Relaxed structures from a DFT study of an adlayer of NH2 on N-terminated ε-TaN(10-11)

They can include metastable forms and reference structures, such as a clean host or a free molecule. Learned potentials proposed many of the starting structures, and made any amorphous part.

A slab (H2N49Ta48), relaxed in rev-vdW-DF2 with the first 56 atoms held:
99
Lattice="10.7408 0 0 0 10.4199 0 0 0 25" pbc="T T F"
N 3.712 1.023 6
N 9.083 3.628 6
N 3.712 6.233 6
N 9.083 8.838 6
Ta 5.541 0 6.553
Ta 0.17 2.605 6.553
Ta 5.541 5.21 6.553
Ta 0.17 7.815 6.553
Ta 2.224 0 6.961
N 7.594 0.559 6.961
Ta 7.594 2.605 6.961
N 2.224 3.164 6.961
Ta 2.224 5.21 6.961
N 7.594 5.769 6.961
Ta 7.594 7.815 6.961
N 2.224 8.374 6.961
Ta 9.648 0 7.369
Ta 4.277 2.605 7.369
Ta 9.648 5.21 7.369
Ta 4.277 7.815 7.369
N 0.735 1.023 7.922
N 6.106 3.628 7.922
N 0.735 6.233 7.922
N 6.106 8.838 7.922
N 5.292 1.023 8.447
N 10.662 3.628 8.447
N 5.292 6.233 8.447
N 10.662 8.838 8.447
Ta 7.12 0 9
Ta 1.75 2.605 9
Ta 7.12 5.21 9
Ta 1.75 7.815 9
Ta 3.803 0 9.408
N 9.174 0.559 9.408
Ta 9.174 2.605 9.408
N 3.803 3.164 9.408
Ta 3.803 5.21 9.408
N 9.174 5.769 9.408
Ta 9.174 7.815 9.408
N 3.803 8.374 9.408
Ta 0.486 0 9.816
Ta 5.857 2.605 9.816
Ta 0.486 5.21 9.816
Ta 5.857 7.815 9.816
N 2.315 1.023 10.369
N 7.685 3.628 10.369
N 2.315 6.233 10.369
N 7.685 8.838 10.369
N 6.872 1.023 10.894
N 1.501 3.628 10.894
N 6.872 6.233 10.894
N 1.501 8.838 10.894
Ta 8.7 0 11.447
Ta 3.33 2.605 11.447
Ta 8.7 5.21 11.447
Ta 3.33 7.815 11.447
Ta 0.012 2.6 11.843
Ta 5.394 5.187 11.849
N 5.383 8.37 11.841
N 0.014 0.558 11.858
N 5.381 3.149 11.859
N 0.012 5.772 11.859
Ta 0.024 7.81 11.859
Ta 5.379 10.415 11.855
Ta 2.072 0.003 12.271
Ta 7.433 2.597 12.267
Ta 2.065 5.213 12.273
Ta 7.442 7.811 12.262
N 3.887 1.032 12.8
N 9.269 3.633 12.794
N 3.909 6.222 12.786
N 9.275 8.837 12.794
N 8.406 0.996 13.34
N 3.039 3.607 13.338
N 8.413 6.208 13.336
N 3.069 8.797 13.327
Ta 10.346 0.035 13.94
Ta 4.968 2.598 13.936
Ta 10.352 5.248 13.939
Ta 5.01 7.816 13.901
N 1.597 0.633 14.274
Ta 1.475 2.622 14.255
N 6.994 3.178 14.321
Ta 6.867 5.192 14.264
N 1.646 5.83 14.343
N 7.019 8.409 14.319
Ta 6.834 10.416 14.261
Ta 1.53 7.845 14.38
Ta 9.095 2.646 14.591
Ta 3.74 5.237 14.589
Ta 9.107 7.849 14.594
Ta 3.701 10.342 14.664
N 5.341 0.95 15.162
N 10.732 3.601 15.16
N 5.381 6.191 15.154
N 10.684 8.843 15.185
N 2.586 9.127 16.062
H 1.808 9.571 16.563
H 3.108 8.545 16.721

A slab (H2N49Ta48), relaxed in rev-vdW-DF2 with the first 56 atoms held:
99
Lattice="10.7408 0 0 0 10.4199 0 0 0 25" pbc="T T F"
N 3.712 1.023 6
N 9.083 3.628 6
N 3.712 6.233 6
N 9.083 8.838 6
Ta 5.541 0 6.553
Ta 0.17 2.605 6.553
Ta 5.541 5.21 6.553
Ta 0.17 7.815 6.553
Ta 2.224 0 6.961
N 7.594 0.559 6.961
Ta 7.594 2.605 6.961
N 2.224 3.164 6.961
Ta 2.224 5.21 6.961
N 7.594 5.769 6.961
Ta 7.594 7.815 6.961
N 2.224 8.374 6.961
Ta 9.648 0 7.369
Ta 4.277 2.605 7.369
Ta 9.648 5.21 7.369
Ta 4.277 7.815 7.369
N 0.735 1.023 7.922
N 6.106 3.628 7.922
N 0.735 6.233 7.922
N 6.106 8.838 7.922
N 5.292 1.023 8.447
N 10.662 3.628 8.447
N 5.292 6.233 8.447
N 10.662 8.838 8.447
Ta 7.12 0 9
Ta 1.75 2.605 9
Ta 7.12 5.21 9
Ta 1.75 7.815 9
Ta 3.803 0 9.408
N 9.174 0.559 9.408
Ta 9.174 2.605 9.408
N 3.803 3.164 9.408
Ta 3.803 5.21 9.408
N 9.174 5.769 9.408
Ta 9.174 7.815 9.408
N 3.803 8.374 9.408
Ta 0.486 0 9.816
Ta 5.857 2.605 9.816
Ta 0.486 5.21 9.816
Ta 5.857 7.815 9.816
N 2.315 1.023 10.369
N 7.685 3.628 10.369
N 2.315 6.233 10.369
N 7.685 8.838 10.369
N 6.872 1.023 10.894
N 1.501 3.628 10.894
N 6.872 6.233 10.894
N 1.501 8.838 10.894
Ta 8.7 0 11.447
Ta 3.33 2.605 11.447
Ta 8.7 5.21 11.447
Ta 3.33 7.815 11.447
Ta 0.02 2.588 11.848
Ta 5.391 10.405 11.85
N 0.011 0.548 11.852
N 5.377 3.152 11.855
Ta 5.386 5.194 11.852
N 10.739 5.763 11.863
Ta 0.021 7.799 11.855
N 5.386 8.366 11.86
Ta 2.067 0.004 12.261
Ta 7.434 2.6 12.263
Ta 2.05 5.207 12.275
Ta 7.442 7.814 12.274
N 3.906 1.02 12.792
N 9.281 3.625 12.802
N 3.897 6.233 12.799
N 9.269 8.836 12.784
N 8.414 1.002 13.316
N 3.039 3.608 13.341
N 3.053 8.828 13.316
N 8.403 6.198 13.414
Ta 4.97 2.617 13.936
Ta 4.976 7.841 13.931
Ta 10.339 10.41 13.924
Ta 10.336 5.183 13.953
Ta 6.819 5.175 14.245
Ta 1.528 7.83 14.245
Ta 6.875 0.016 14.274
N 1.636 0.575 14.315
Ta 1.501 2.577 14.268
N 6.997 3.17 14.319
N 1.616 5.809 14.338
N 6.991 8.424 14.321
Ta 3.729 0.031 14.596
Ta 9.1 2.59 14.592
Ta 3.72 5.251 14.598
Ta 9.034 7.89 14.643
N 0.042 8.787 15.129
N 5.369 0.978 15.163
N 0.006 3.523 15.169
N 5.366 6.192 15.159
N 9.75 6.276 15.862
H 9.113 5.635 16.344
H 10.533 6.47 16.495

A slab (H2N49Ta48), relaxed in rev-vdW-DF2 with the first 56 atoms held:
99
Lattice="10.7408 0 0 0 10.4199 0 0 0 25" pbc="T T F"
N 3.712 1.023 6
N 9.083 3.628 6
N 3.712 6.233 6
N 9.083 8.838 6
Ta 5.541 0 6.553
Ta 0.17 2.605 6.553
Ta 5.541 5.21 6.553
Ta 0.17 7.815 6.553
Ta 2.224 0 6.961
N 7.594 0.559 6.961
Ta 7.594 2.605 6.961
N 2.224 3.164 6.961
Ta 2.224 5.21 6.961
N 7.594 5.769 6.961
Ta 7.594 7.815 6.961
N 2.224 8.374 6.961
Ta 9.648 0 7.369
Ta 4.277 2.605 7.369
Ta 9.648 5.21 7.369
Ta 4.277 7.815 7.369
N 0.735 1.023 7.922
N 6.106 3.628 7.922
N 0.735 6.233 7.922
N 6.106 8.838 7.922
N 5.292 1.023 8.447
N 10.662 3.628 8.447
N 5.292 6.233 8.447
N 10.662 8.838 8.447
Ta 7.12 0 9
Ta 1.75 2.605 9
Ta 7.12 5.21 9
Ta 1.75 7.815 9
Ta 3.803 0 9.408
N 9.174 0.559 9.408
Ta 9.174 2.605 9.408
N 3.803 3.164 9.408
Ta 3.803 5.21 9.408
N 9.174 5.769 9.408
Ta 9.174 7.815 9.408
N 3.803 8.374 9.408
Ta 0.486 0 9.816
Ta 5.857 2.605 9.816
Ta 0.486 5.21 9.816
Ta 5.857 7.815 9.816
N 2.315 1.023 10.369
N 7.685 3.628 10.369
N 2.315 6.233 10.369
N 7.685 8.838 10.369
N 6.872 1.023 10.894
N 1.501 3.628 10.894
N 6.872 6.233 10.894
N 1.501 8.838 10.894
Ta 8.7 0 11.447
Ta 3.33 2.605 11.447
Ta 8.7 5.21 11.447
Ta 3.33 7.815 11.447
N 0.013 0.555 11.841
Ta 5.382 5.205 11.843
Ta 0.024 7.792 11.849
Ta 0.009 2.6 11.855
N 5.384 3.164 11.858
N 0.01 5.754 11.86
N 5.382 8.377 11.859
Ta 5.394 10.415 11.859
Ta 7.442 2.607 12.271
Ta 2.063 5.202 12.266
Ta 7.436 7.818 12.273
Ta 2.071 10.416 12.262
N 3.905 1.022 12.794
N 9.258 3.637 12.8
N 3.899 6.238 12.794
N 9.279 8.827 12.786
N 8.439 0.983 13.327
N 3.036 3.601 13.34
N 8.409 6.212 13.337
N 3.043 8.813 13.336
Ta 10.381 0.001 13.901
Ta 4.976 2.64 13.94
Ta 10.338 5.202 13.936
Ta 4.982 7.853 13.939
N 1.648 0.593 14.319
Ta 1.463 2.601 14.261
N 6.967 3.239 14.273
Ta 6.846 5.227 14.255
N 1.623 5.782 14.321
Ta 1.497 7.796 14.264
N 7.016 8.435 14.343
Ta 6.901 0.029 14.38
Ta 3.735 0.034 14.594
Ta 3.724 5.251 14.591
Ta 9.111 7.842 14.59
Ta 9.071 2.527 14.664
N 5.313 1.028 15.184
N 10.711 3.555 15.162
N 5.361 6.205 15.16
N 0.011 8.796 15.154
N 7.954 1.317 16.063
H 7.173 1.764 16.557
H 8.471 0.737 16.728

A slab (H8N52Ta48), relaxed in rev-vdW-DF2 with the first 56 atoms held:
108
Lattice="10.7408 0 0 0 10.4199 0 0 0 25" pbc="T T F"
N 3.712 1.023 6
N 9.083 3.628 6
N 3.712 6.233 6
N 9.083 8.838 6
Ta 5.541 0 6.553
Ta 0.17 2.605 6.553
Ta 5.541 5.21 6.553
Ta 0.17 7.815 6.553
Ta 2.224 0 6.961
N 7.594 0.559 6.961
Ta 7.594 2.605 6.961
N 2.224 3.164 6.961
Ta 2.224 5.21 6.961
N 7.594 5.769 6.961
Ta 7.594 7.815 6.961
N 2.224 8.374 6.961
Ta 9.648 0 7.369
Ta 4.277 2.605 7.369
Ta 9.648 5.21 7.369
Ta 4.277 7.815 7.369
N 0.735 1.023 7.922
N 6.106 3.628 7.922
N 0.735 6.233 7.922
N 6.106 8.838 7.922
N 5.292 1.023 8.447
N 10.662 3.628 8.447
N 5.292 6.233 8.447
N 10.662 8.838 8.447
Ta 7.12 0 9
Ta 1.75 2.605 9
Ta 7.12 5.21 9
Ta 1.75 7.815 9
Ta 3.803 0 9.408
N 9.174 0.559 9.408
Ta 9.174 2.605 9.408
N 3.803 3.164 9.408
Ta 3.803 5.21 9.408
N 9.174 5.769 9.408
Ta 9.174 7.815 9.408
N 3.803 8.374 9.408
Ta 0.486 0 9.816
Ta 5.857 2.605 9.816
Ta 0.486 5.21 9.816
Ta 5.857 7.815 9.816
N 2.315 1.023 10.369
N 7.685 3.628 10.369
N 2.315 6.233 10.369
N 7.685 8.838 10.369
N 6.872 1.023 10.894
N 1.501 3.628 10.894
N 6.872 6.233 10.894
N 1.501 8.838 10.894
Ta 8.7 0 11.447
Ta 3.33 2.605 11.447
Ta 8.7 5.21 11.447
Ta 3.33 7.815 11.447
N 0.021 0.565 11.847
N 5.392 3.17 11.847
N 0.021 5.775 11.847
N 5.392 8.38 11.847
Ta 5.379 0.005 11.854
Ta 0.009 2.61 11.854
Ta 5.379 5.215 11.854
Ta 0.009 7.82 11.854
Ta 2.072 0.005 12.272
Ta 7.442 2.61 12.272
Ta 2.072 5.215 12.272
Ta 7.442 7.82 12.272
N 3.889 1.03 12.789
N 9.26 3.635 12.789
N 3.889 6.24 12.789
N 9.26 8.845 12.789
N 8.43 0.979 13.324
N 3.06 3.584 13.324
N 8.43 6.189 13.323
N 3.06 8.794 13.324
Ta 4.991 2.599 13.911
Ta 10.361 5.204 13.911
Ta 4.991 7.809 13.911
Ta 10.361 10.414 13.911
Ta 6.861 0.033 14.347
N 1.602 0.646 14.286
Ta 1.49 2.638 14.347
N 6.973 3.251 14.286
Ta 6.861 5.243 14.347
N 1.602 5.856 14.286
Ta 1.49 7.848 14.347
N 6.973 8.461 14.286
Ta 9.067 2.541 14.656
Ta 3.697 5.146 14.656
Ta 9.067 7.751 14.656
Ta 3.696 10.356 14.656
N 5.273 1.005 15.196
N 10.644 3.61 15.196
N 5.274 6.215 15.196
N 10.644 8.82 15.196
N 7.942 1.303 16.045
N 2.572 3.908 16.046
N 7.941 6.513 16.045
N 2.572 9.118 16.045
H 7.157 1.735 16.547
H 1.785 4.34 16.545
H 7.153 6.943 16.544
H 1.786 9.549 16.546
H 8.456 0.707 16.699
H 3.085 3.313 16.7
H 8.455 5.918 16.7
H 3.087 8.522 16.699

A slab (H8N52Ta48), relaxed in rev-vdW-DF2 with the first 56 atoms held:
108
Lattice="10.7408 0 0 0 10.4199 0 0 0 25" pbc="T T F"
N 3.712 1.023 6
N 9.083 3.628 6
N 3.712 6.233 6
N 9.083 8.838 6
Ta 5.541 0 6.553
Ta 0.17 2.605 6.553
Ta 5.541 5.21 6.553
Ta 0.17 7.815 6.553
Ta 2.224 0 6.961
N 7.594 0.559 6.961
Ta 7.594 2.605 6.961
N 2.224 3.164 6.961
Ta 2.224 5.21 6.961
N 7.594 5.769 6.961
Ta 7.594 7.815 6.961
N 2.224 8.374 6.961
Ta 9.648 0 7.369
Ta 4.277 2.605 7.369
Ta 9.648 5.21 7.369
Ta 4.277 7.815 7.369
N 0.735 1.023 7.922
N 6.106 3.628 7.922
N 0.735 6.233 7.922
N 6.106 8.838 7.922
N 5.292 1.023 8.447
N 10.662 3.628 8.447
N 5.292 6.233 8.447
N 10.662 8.838 8.447
Ta 7.12 0 9
Ta 1.75 2.605 9
Ta 7.12 5.21 9
Ta 1.75 7.815 9
Ta 3.803 0 9.408
N 9.174 0.559 9.408
Ta 9.174 2.605 9.408
N 3.803 3.164 9.408
Ta 3.803 5.21 9.408
N 9.174 5.769 9.408
Ta 9.174 7.815 9.408
N 3.803 8.374 9.408
Ta 0.486 0 9.816
Ta 5.857 2.605 9.816
Ta 0.486 5.21 9.816
Ta 5.857 7.815 9.816
N 2.315 1.023 10.369
N 7.685 3.628 10.369
N 2.315 6.233 10.369
N 7.685 8.838 10.369
N 6.872 1.023 10.894
N 1.501 3.628 10.894
N 6.872 6.233 10.894
N 1.501 8.838 10.894
Ta 8.7 0 11.447
Ta 3.33 2.605 11.447
Ta 8.7 5.21 11.447
Ta 3.33 7.815 11.447
N 0.021 0.567 11.843
N 5.388 3.156 11.841
Ta 5.372 5.204 11.845
N 5.392 8.37 11.848
Ta 0.007 2.612 11.852
N 0.005 5.773 11.871
Ta 0.022 7.808 11.854
Ta 5.389 10.412 11.858
Ta 2.078 0.014 12.268
Ta 7.445 2.601 12.259
Ta 2.049 5.215 12.288
Ta 7.44 7.811 12.272
N 3.9 1.023 12.787
N 9.267 3.644 12.804
N 3.878 6.24 12.795
N 9.268 8.833 12.773
N 8.429 0.981 13.307
N 3.062 3.586 13.327
N 3.076 8.813 13.308
N 8.397 6.192 13.411
Ta 4.989 2.57 13.909
Ta 4.994 7.802 13.9
Ta 10.357 10.414 13.901
Ta 10.32 5.174 13.966
Ta 6.78 5.182 14.216
N 1.616 0.642 14.279
Ta 1.494 2.624 14.34
N 6.962 3.197 14.263
N 1.574 5.862 14.306
Ta 1.555 7.864 14.332
N 6.997 8.422 14.326
Ta 6.905 0.018 14.368
Ta 9.039 7.892 14.631
Ta 9.062 2.511 14.658
Ta 3.686 5.134 14.661
Ta 3.718 10.352 14.657
N 5.297 0.989 15.199
N 10.655 3.533 15.215
N 5.324 6.158 15.166
N 10.718 8.828 15.154
N 9.686 6.266 15.876
N 7.938 1.313 16.061
N 2.589 3.905 16.058
N 2.592 9.127 16.052
H 9.039 5.618 16.334
H 7.145 1.753 16.543
H 10.455 6.443 16.527
H 1.807 9.565 16.547
H 1.785 4.301 16.557
H 8.445 0.724 16.725
H 3.107 3.3 16.699
H 3.113 8.539 16.707

A slab (H8N52Ta48), relaxed in rev-vdW-DF2 with the first 56 atoms held:
108
Lattice="10.7408 0 0 0 10.4199 0 0 0 25" pbc="T T F"
N 3.712 1.023 6
N 9.083 3.628 6
N 3.712 6.233 6
N 9.083 8.838 6
Ta 5.541 0 6.553
Ta 0.17 2.605 6.553
Ta 5.541 5.21 6.553
Ta 0.17 7.815 6.553
Ta 2.224 0 6.961
N 7.594 0.559 6.961
Ta 7.594 2.605 6.961
N 2.224 3.164 6.961
Ta 2.224 5.21 6.961
N 7.594 5.769 6.961
Ta 7.594 7.815 6.961
N 2.224 8.374 6.961
Ta 9.648 0 7.369
Ta 4.277 2.605 7.369
Ta 9.648 5.21 7.369
Ta 4.277 7.815 7.369
N 0.735 1.023 7.922
N 6.106 3.628 7.922
N 0.735 6.233 7.922
N 6.106 8.838 7.922
N 5.292 1.023 8.447
N 10.662 3.628 8.447
N 5.292 6.233 8.447
N 10.662 8.838 8.447
Ta 7.12 0 9
Ta 1.75 2.605 9
Ta 7.12 5.21 9
Ta 1.75 7.815 9
Ta 3.803 0 9.408
N 9.174 0.559 9.408
Ta 9.174 2.605 9.408
N 3.803 3.164 9.408
Ta 3.803 5.21 9.408
N 9.174 5.769 9.408
Ta 9.174 7.815 9.408
N 3.803 8.374 9.408
Ta 0.486 0 9.816
Ta 5.857 2.605 9.816
Ta 0.486 5.21 9.816
Ta 5.857 7.815 9.816
N 2.315 1.023 10.369
N 7.685 3.628 10.369
N 2.315 6.233 10.369
N 7.685 8.838 10.369
N 6.872 1.023 10.894
N 1.501 3.628 10.894
N 6.872 6.233 10.894
N 1.501 8.838 10.894
Ta 8.7 0 11.447
Ta 3.33 2.605 11.447
Ta 8.7 5.21 11.447
Ta 3.33 7.815 11.447
N 0.021 0.559 11.842
N 5.387 3.159 11.838
Ta 5.369 5.21 11.84
Ta 0.011 7.797 11.844
Ta 0.017 2.601 11.858
N 0.001 5.758 11.865
N 5.376 8.369 11.87
Ta 5.402 10.402 11.859
Ta 2.075 0.009 12.268
Ta 7.449 2.609 12.259
Ta 2.051 5.204 12.272
Ta 7.418 7.813 12.288
N 3.906 1.01 12.771
N 9.274 3.637 12.803
N 3.881 6.246 12.806
N 9.262 8.834 12.776
N 8.446 0.998 13.296
N 3.062 3.59 13.314
N 8.395 6.198 13.415
N 3.042 8.814 13.386
Ta 4.983 2.573 13.901
Ta 10.357 10.408 13.896
Ta 10.315 5.158 13.964
Ta 4.952 7.766 13.951
Ta 6.783 5.173 14.216
Ta 1.472 7.806 14.197
N 1.642 0.608 14.322
N 6.976 3.201 14.26
N 1.561 5.811 14.28
Ta 6.961 0.037 14.354
Ta 1.53 2.614 14.357
N 6.971 8.428 14.352
Ta 3.679 0.068 14.631
Ta 9.028 7.906 14.635
Ta 9.086 2.51 14.659
Ta 3.67 5.109 14.664
N 0.029 8.789 15.133
N 5.361 0.999 15.155
N 10.677 3.529 15.217
N 5.327 6.091 15.186
N 9.691 6.274 15.866
N 4.36 8.847 15.86
N 7.959 1.324 16.067
N 2.585 3.917 16.077
H 9.045 5.628 16.329
H 3.71 8.221 16.343
H 7.173 1.774 16.549
H 10.463 6.455 16.514
H 5.147 9.018 16.494
H 1.773 4.319 16.558
H 8.472 0.738 16.728
H 3.095 3.317 16.729

A slab (H8N52Ta48), relaxed in rev-vdW-DF2 with the first 56 atoms held:
108
Lattice="10.7408 0 0 0 10.4199 0 0 0 25" pbc="T T F"
N 3.712 1.023 6
N 9.083 3.628 6
N 3.712 6.233 6
N 9.083 8.838 6
Ta 5.541 0 6.553
Ta 0.17 2.605 6.553
Ta 5.541 5.21 6.553
Ta 0.17 7.815 6.553
Ta 2.224 0 6.961
N 7.594 0.559 6.961
Ta 7.594 2.605 6.961
N 2.224 3.164 6.961
Ta 2.224 5.21 6.961
N 7.594 5.769 6.961
Ta 7.594 7.815 6.961
N 2.224 8.374 6.961
Ta 9.648 0 7.369
Ta 4.277 2.605 7.369
Ta 9.648 5.21 7.369
Ta 4.277 7.815 7.369
N 0.735 1.023 7.922
N 6.106 3.628 7.922
N 0.735 6.233 7.922
N 6.106 8.838 7.922
N 5.292 1.023 8.447
N 10.662 3.628 8.447
N 5.292 6.233 8.447
N 10.662 8.838 8.447
Ta 7.12 0 9
Ta 1.75 2.605 9
Ta 7.12 5.21 9
Ta 1.75 7.815 9
Ta 3.803 0 9.408
N 9.174 0.559 9.408
Ta 9.174 2.605 9.408
N 3.803 3.164 9.408
Ta 3.803 5.21 9.408
N 9.174 5.769 9.408
Ta 9.174 7.815 9.408
N 3.803 8.374 9.408
Ta 0.486 0 9.816
Ta 5.857 2.605 9.816
Ta 0.486 5.21 9.816
Ta 5.857 7.815 9.816
N 2.315 1.023 10.369
N 7.685 3.628 10.369
N 2.315 6.233 10.369
N 7.685 8.838 10.369
N 6.872 1.023 10.894
N 1.501 3.628 10.894
N 6.872 6.233 10.894
N 1.501 8.838 10.894
Ta 8.7 0 11.447
Ta 3.33 2.605 11.447
Ta 8.7 5.21 11.447
Ta 3.33 7.815 11.447
Ta 0.009 2.595 11.84
Ta 5.392 5.181 11.85
N 5.387 8.36 11.839
Ta 5.38 10.407 11.847
N 0.002 0.551 11.861
N 5.372 3.143 11.866
N 0.006 5.767 11.863
Ta 0.029 7.801 11.86
Ta 2.054 0.001 12.271
Ta 7.423 2.595 12.272
Ta 2.053 5.218 12.282
Ta 7.447 7.814 12.258
N 3.888 1.028 12.803
N 9.263 3.631 12.784
N 3.899 6.219 12.773
N 9.28 8.835 12.784
N 3.076 8.817 13.301
N 8.396 0.986 13.391
N 3.039 3.609 13.39
N 8.415 6.208 13.368
Ta 4.944 2.54 13.949
Ta 10.316 5.166 13.943
Ta 4.985 7.776 13.897
Ta 10.31 10.375 13.952
Ta 1.471 2.588 14.198
Ta 6.872 5.186 14.221
Ta 6.817 10.369 14.238
N 1.574 0.604 14.275
N 6.954 3.168 14.319
N 1.614 5.826 14.347
Ta 1.583 7.845 14.345
N 6.997 8.373 14.298
Ta 9.012 2.654 14.638
Ta 3.665 5.291 14.636
Ta 9.042 7.844 14.64
Ta 3.689 10.317 14.663
N 0.021 3.523 15.146
N 5.411 6.167 15.136
N 5.348 0.876 15.182
N 10.725 8.76 15.169
N 9.686 1.059 15.884
N 4.362 3.646 15.852
N 9.736 6.243 15.877
N 2.588 9.143 16.079
H 9.071 0.369 16.322
H 3.715 3.023 16.343
H 9.111 5.57 16.326
H 10.457 1.261 16.526
H 5.154 3.824 16.477
H 10.523 6.424 16.506
H 1.78 9.562 16.552
H 3.095 8.547 16.736

A slab (H12N54Ta48), relaxed in rev-vdW-DF2 with the first 56 atoms held:
114
Lattice="10.7408 0 0 0 10.4199 0 0 0 25" pbc="T T F"
N 3.712 1.023 6
N 9.083 3.628 6
N 3.712 6.233 6
N 9.083 8.838 6
Ta 5.541 0 6.553
Ta 0.17 2.605 6.553
Ta 5.541 5.21 6.553
Ta 0.17 7.815 6.553
Ta 2.224 0 6.961
N 7.594 0.559 6.961
Ta 7.594 2.605 6.961
N 2.224 3.164 6.961
Ta 2.224 5.21 6.961
N 7.594 5.769 6.961
Ta 7.594 7.815 6.961
N 2.224 8.374 6.961
Ta 9.648 0 7.369
Ta 4.277 2.605 7.369
Ta 9.648 5.21 7.369
Ta 4.277 7.815 7.369
N 0.735 1.023 7.922
N 6.106 3.628 7.922
N 0.735 6.233 7.922
N 6.106 8.838 7.922
N 5.292 1.023 8.447
N 10.662 3.628 8.447
N 5.292 6.233 8.447
N 10.662 8.838 8.447
Ta 7.12 0 9
Ta 1.75 2.605 9
Ta 7.12 5.21 9
Ta 1.75 7.815 9
Ta 3.803 0 9.408
N 9.174 0.559 9.408
Ta 9.174 2.605 9.408
N 3.803 3.164 9.408
Ta 3.803 5.21 9.408
N 9.174 5.769 9.408
Ta 9.174 7.815 9.408
N 3.803 8.374 9.408
Ta 0.486 0 9.816
Ta 5.857 2.605 9.816
Ta 0.486 5.21 9.816
Ta 5.857 7.815 9.816
N 2.315 1.023 10.369
N 7.685 3.628 10.369
N 2.315 6.233 10.369
N 7.685 8.838 10.369
N 6.872 1.023 10.894
N 1.501 3.628 10.894
N 6.872 6.233 10.894
N 1.501 8.838 10.894
Ta 8.7 0 11.447
Ta 3.33 2.605 11.447
Ta 8.7 5.21 11.447
Ta 3.33 7.815 11.447
Ta 0.017 2.596 11.843
Ta 5.378 5.189 11.839
Ta 0.017 7.806 11.843
Ta 5.378 10.399 11.839
N 0.011 0.552 11.861
N 5.37 3.148 11.853
N 0.011 5.762 11.861
N 5.37 8.358 11.853
Ta 2.071 0.002 12.284
Ta 7.427 2.599 12.258
Ta 2.071 5.212 12.284
Ta 7.427 7.809 12.258
N 3.889 1.009 12.801
N 9.265 3.629 12.78
N 3.889 6.219 12.801
N 9.265 8.839 12.78
N 8.416 0.998 13.366
N 3.06 3.613 13.414
N 8.416 6.208 13.366
N 3.061 8.823 13.414
Ta 4.964 2.514 13.931
Ta 10.309 5.172 13.938
Ta 4.964 7.724 13.931
Ta 10.309 10.382 13.938
N 1.561 0.629 14.247
Ta 1.474 2.607 14.204
Ta 6.852 5.163 14.196
N 1.561 5.839 14.247
Ta 1.474 7.817 14.204
Ta 6.852 10.373 14.195
N 6.975 3.154 14.294
N 6.975 8.363 14.294
Ta 9.021 2.644 14.628
Ta 9.021 7.854 14.628
Ta 3.594 0.016 14.799
Ta 3.594 5.226 14.799
N 5.423 0.862 15.137
N 0 3.532 15.145
N 5.423 6.072 15.137
N 0 8.742 15.145
N 4.52 3.52 15.812
N 4.519 8.731 15.812
N 9.692 1.049 15.88
N 9.692 6.259 15.88
H 9.065 0.37 16.32
H 9.065 5.58 16.319
H 3.904 2.943 16.392
H 5.355 3.726 16.369
H 3.902 8.154 16.392
H 5.354 8.937 16.37
H 10.447 1.269 16.535
H 10.446 6.48 16.535
N 2.727 0.186 16.628
N 2.724 5.389 16.627
H 1.767 0.486 16.783
H 1.763 5.687 16.78
H 3.129 5.051 17.501
H 3.136 10.273 17.503

A slab (H12N54Ta48), relaxed in rev-vdW-DF2 with the first 56 atoms held:
114
Lattice="10.7408 0 0 0 10.4199 0 0 0 25" pbc="T T F"
N 3.712 1.023 6
N 9.083 3.628 6
N 3.712 6.233 6
N 9.083 8.838 6
Ta 5.541 0 6.553
Ta 0.17 2.605 6.553
Ta 5.541 5.21 6.553
Ta 0.17 7.815 6.553
Ta 2.224 0 6.961
N 7.594 0.559 6.961
Ta 7.594 2.605 6.961
N 2.224 3.164 6.961
Ta 2.224 5.21 6.961
N 7.594 5.769 6.961
Ta 7.594 7.815 6.961
N 2.224 8.374 6.961
Ta 9.648 0 7.369
Ta 4.277 2.605 7.369
Ta 9.648 5.21 7.369
Ta 4.277 7.815 7.369
N 0.735 1.023 7.922
N 6.106 3.628 7.922
N 0.735 6.233 7.922
N 6.106 8.838 7.922
N 5.292 1.023 8.447
N 10.662 3.628 8.447
N 5.292 6.233 8.447
N 10.662 8.838 8.447
Ta 7.12 0 9
Ta 1.75 2.605 9
Ta 7.12 5.21 9
Ta 1.75 7.815 9
Ta 3.803 0 9.408
N 9.174 0.559 9.408
Ta 9.174 2.605 9.408
N 3.803 3.164 9.408
Ta 3.803 5.21 9.408
N 9.174 5.769 9.408
Ta 9.174 7.815 9.408
N 3.803 8.374 9.408
Ta 0.486 0 9.816
Ta 5.857 2.605 9.816
Ta 0.486 5.21 9.816
Ta 5.857 7.815 9.816
N 2.315 1.023 10.369
N 7.685 3.628 10.369
N 2.315 6.233 10.369
N 7.685 8.838 10.369
N 6.872 1.023 10.894
N 1.501 3.628 10.894
N 6.872 6.233 10.894
N 1.501 8.838 10.894
Ta 8.7 0 11.447
Ta 3.33 2.605 11.447
Ta 8.7 5.21 11.447
Ta 3.33 7.815 11.447
N 0.016 0.546 11.829
Ta 0.01 2.597 11.842
N 5.384 3.166 11.833
Ta 5.377 5.219 11.839
Ta 0.006 7.801 11.847
Ta 5.382 0.007 11.856
N 0.011 5.76 11.862
N 5.385 8.391 11.864
Ta 2.079 10.412 12.238
Ta 7.452 2.61 12.254
Ta 2.072 5.193 12.285
Ta 7.438 7.823 12.296
N 3.885 1.03 12.796
N 9.274 3.627 12.795
N 3.898 6.254 12.798
N 9.246 8.826 12.79
N 8.432 0.99 13.296
N 8.422 6.208 13.446
N 3.055 8.815 13.398
N 3.063 3.576 13.451
Ta 5.03 2.611 13.882
Ta 10.346 5.138 13.937
Ta 4.962 7.817 13.938
Ta 10.335 10.377 13.868
N 1.565 0.514 14.214
Ta 6.802 5.193 14.219
Ta 1.455 7.804 14.192
Ta 6.882 0.087 14.317
Ta 1.458 2.54 14.329
N 6.991 3.212 14.252
N 1.581 5.801 14.259
N 6.937 8.514 14.26
Ta 3.574 0.122 14.673
Ta 9.072 2.482 14.663
Ta 3.673 5.233 14.754
Ta 8.967 7.87 14.796
N 0.022 8.778 15.13
N 5.319 1.086 15.163
N 10.717 3.458 15.216
N 5.37 6.15 15.169
N 9.922 6.171 15.81
N 4.339 8.891 15.836
N 7.941 1.336 16.065
N 2.747 1.6 16.065
H 3.695 8.257 16.322
H 9.288 5.639 16.413
H 0.011 6.391 16.37
H 7.142 1.771 16.538
H 5.082 9.139 16.497
H 1.958 1.278 16.638
H 3.364 2.178 16.644
N 3.04 4.921 16.639
N 8.073 7.963 16.62
H 8.399 0.674 16.696
H 7.102 8.227 16.767
H 2.07 4.759 16.916
H 3.644 4.941 17.461
H 8.483 7.634 17.495
